Relaxed structures from a DFT study of Ru on Mo's site in free-standing monolayer 2H-MoSe2

They can include metastable forms and reference structures, such as a clean host or a free molecule. Learned potentials proposed many of the starting structures, and made any amorphous part.

A slab (Mo35RuSe72), relaxed in rev-vdW-DF2:
108
Lattice="19.8217 0 0 -9.9108 17.1661 0 0 0 19" pbc="T T F"
Se 6.641 1.914 7.834
Se 9.924 1.909 7.83
Se 13.218 1.902 7.826
Se 16.529 1.884 7.832
Se 3.381 1.952 7.812
Se -1.629 4.727 7.832
Se 1.668 4.771 7.808
Se 4.978 4.795 7.834
Se 8.275 4.777 7.832
Se 11.574 4.771 7.831
Se 14.878 4.755 7.835
Se -3.302 7.613 7.836
Se -0.002 7.611 7.839
Se 3.304 7.629 7.829
Se 6.615 7.641 7.83
Se 9.919 7.638 7.831
Se 13.218 7.631 7.831
Se -4.969 10.499 7.835
Se -1.665 10.483 7.831
Se 1.636 10.479 7.829
Se 4.94 10.481 7.826
Se 8.256 10.496 7.825
Se 11.557 10.507 7.834
Se -0.017 13.343 7.829
Se 3.276 13.335 7.823
Se 6.568 13.324 7.825
Se -6.632 13.392 7.83
Se -3.321 13.359 7.838
Se 9.896 13.373 7.831
Se -4.945 16.225 7.807
Se -1.652 16.213 7.828
Se 1.636 16.204 7.826
Se 4.912 16.192 7.825
Se 8.153 16.151 7.775
Se 0.07 1.8 7.924
Se -8.317 16.327 7.924
Mo 3.407 0.09 9.505
Mo 14.873 2.84 9.502
Mo 18.187 2.824 9.503
Mo 1.782 2.905 9.505
Mo 5.003 2.889 9.505
Mo 8.285 2.869 9.504
Mo 11.576 2.861 9.503
Mo -3.286 5.696 9.504
Mo 0.015 5.692 9.505
Mo 3.302 5.731 9.505
Mo 6.628 5.741 9.504
Mo 9.924 5.73 9.504
Mo 13.225 5.722 9.504
Mo -1.656 8.574 9.505
Mo 1.651 8.576 9.504
Mo 4.954 8.584 9.503
Mo 8.266 8.595 9.502
Mo 11.568 8.593 9.503
Mo 14.864 8.582 9.504
Mo -3.314 11.445 9.504
Mo -0.014 11.436 9.503
Mo 3.288 11.435 9.501
Mo 6.593 11.429 9.5
Mo -6.621 11.472 9.503
Mo 9.896 11.461 9.501
Mo -4.975 14.333 9.504
Mo -1.659 14.308 9.503
Mo 1.636 14.296 9.501
Mo 4.921 14.285 9.499
Mo 8.204 14.306 9.5
Mo 11.539 14.339 9.502
Ru 9.638 17.009 9.503
Mo 6.58 17.117 9.5
Mo -3.297 17.16 9.504
Mo -0.001 17.164 9.502
Mo 3.284 17.161 9.5
Se 0.069 1.799 11.084
Se -8.318 16.326 11.083
Se 6.642 1.914 11.176
Se 9.926 1.908 11.176
Se 13.218 1.9 11.177
Se 16.528 1.882 11.172
Se 3.381 1.951 11.199
Se -1.629 4.726 11.177
Se 1.668 4.771 11.203
Se 4.979 4.796 11.176
Se 8.275 4.778 11.177
Se 11.574 4.77 11.175
Se 14.877 4.753 11.172
Se -3.302 7.613 11.173
Se -0.001 7.612 11.17
Se 3.305 7.631 11.179
Se 6.615 7.642 11.176
Se 9.918 7.639 11.175
Se 13.218 7.631 11.177
Se -4.969 10.5 11.173
Se -1.664 10.484 11.176
Se 1.638 10.481 11.176
Se 4.941 10.483 11.176
Se 8.255 10.497 11.177
Se 11.555 10.507 11.171
Se -0.015 13.344 11.175
Se 3.277 13.336 11.177
Se 6.568 13.325 11.174
Se -6.633 13.392 11.176
Se -3.32 13.359 11.17
Se 9.894 13.373 11.171
Se -4.945 16.224 11.202
Se -1.65 16.212 11.178
Se 1.638 16.203 11.176
Se 4.913 16.191 11.174
Se 8.152 16.151 11.225

A slab (Mo35RuSe72, charge -1, net moment 1 μB), relaxed in rev-vdW-DF2:
108
Lattice="19.8217 0 0 -9.9108 17.1661 0 0 0 19" pbc="T T F"
Se 3.356 1.941 7.81
Se 6.629 1.911 7.831
Se 9.92 1.909 7.828
Se 13.218 1.904 7.826
Se 16.53 1.895 7.833
Se -1.635 4.761 7.812
Se 1.657 4.775 7.804
Se 4.967 4.79 7.83
Se 8.267 4.776 7.829
Se 11.571 4.771 7.83
Se 14.878 4.762 7.835
Se -3.302 7.627 7.83
Se -0.001 7.623 7.835
Se 3.301 7.633 7.826
Se 6.61 7.64 7.828
Se 9.916 7.638 7.83
Se 13.218 7.634 7.828
Se -4.96 10.498 7.829
Se -1.659 10.489 7.826
Se 1.64 10.487 7.826
Se 4.942 10.487 7.828
Se 8.255 10.499 7.826
Se 11.561 10.507 7.835
Se -0.012 13.347 7.827
Se 3.276 13.338 7.82
Se 6.575 13.336 7.831
Se -6.611 13.375 7.815
Se -3.312 13.358 7.834
Se 9.905 13.37 7.832
Se -4.948 16.218 7.803
Se -1.652 16.213 7.826
Se 1.64 16.207 7.828
Se 4.925 16.196 7.831
Se 8.15 16.15 7.762
Se 0.038 1.803 7.93
Se -8.325 16.303 7.927
Mo 9.909 -0.001 9.5
Mo 3.404 0.076 9.5
Mo 14.871 2.847 9.5
Mo -1.661 2.888 9.5
Mo 1.763 2.911 9.5
Mo 4.986 2.882 9.5
Mo 8.276 2.867 9.5
Mo 11.571 2.861 9.5
Mo -3.282 5.718 9.5
Mo 0.007 5.706 9.5
Mo 3.293 5.733 9.5
Mo 6.619 5.738 9.5
Mo 9.919 5.729 9.5
Mo 13.223 5.726 9.5
Mo -4.956 8.586 9.5
Mo -1.655 8.585 9.5
Mo 1.65 8.585 9.5
Mo 4.951 8.585 9.5
Mo 8.261 8.594 9.5
Mo 11.568 8.591 9.5
Mo -3.307 11.446 9.5
Mo -0.01 11.441 9.5
Mo 3.287 11.44 9.5
Mo 6.593 11.435 9.5
Mo -6.604 11.468 9.5
Mo 9.898 11.459 9.5
Mo -8.249 14.294 9.5
Mo -4.968 14.324 9.5
Mo -1.654 14.308 9.5
Mo 1.638 14.297 9.5
Mo 4.915 14.285 9.5
Mo 8.222 14.301 9.5
Ru 9.651 17.008 9.5
Mo 6.585 17.137 9.5
Mo -3.301 17.156 9.5
Mo 3.287 17.162 9.5
Se 0.039 1.803 11.069
Se -8.324 16.303 11.073
Se 3.356 1.941 11.189
Se 6.629 1.911 11.169
Se 9.92 1.909 11.172
Se 13.218 1.904 11.174
Se 16.531 1.895 11.167
Se -1.635 4.761 11.188
Se 1.657 4.775 11.196
Se 4.967 4.79 11.169
Se 8.267 4.776 11.171
Se 11.571 4.771 11.17
Se 14.878 4.763 11.165
Se -3.302 7.627 11.171
Se -0.001 7.623 11.165
Se 3.301 7.633 11.174
Se 6.61 7.64 11.171
Se 9.916 7.639 11.17
Se 13.218 7.634 11.172
Se -4.96 10.499 11.171
Se -1.659 10.49 11.174
Se 1.64 10.487 11.174
Se 4.942 10.487 11.172
Se 8.255 10.499 11.174
Se 11.561 10.507 11.165
Se -0.012 13.347 11.173
Se 3.276 13.338 11.18
Se 6.575 13.336 11.169
Se -6.611 13.375 11.184
Se -3.313 13.358 11.165
Se 9.905 13.37 11.168
Se -4.948 16.218 11.197
Se -1.652 16.213 11.174
Se 1.64 16.207 11.172
Se 4.925 16.196 11.169
Se 8.15 16.15 11.238
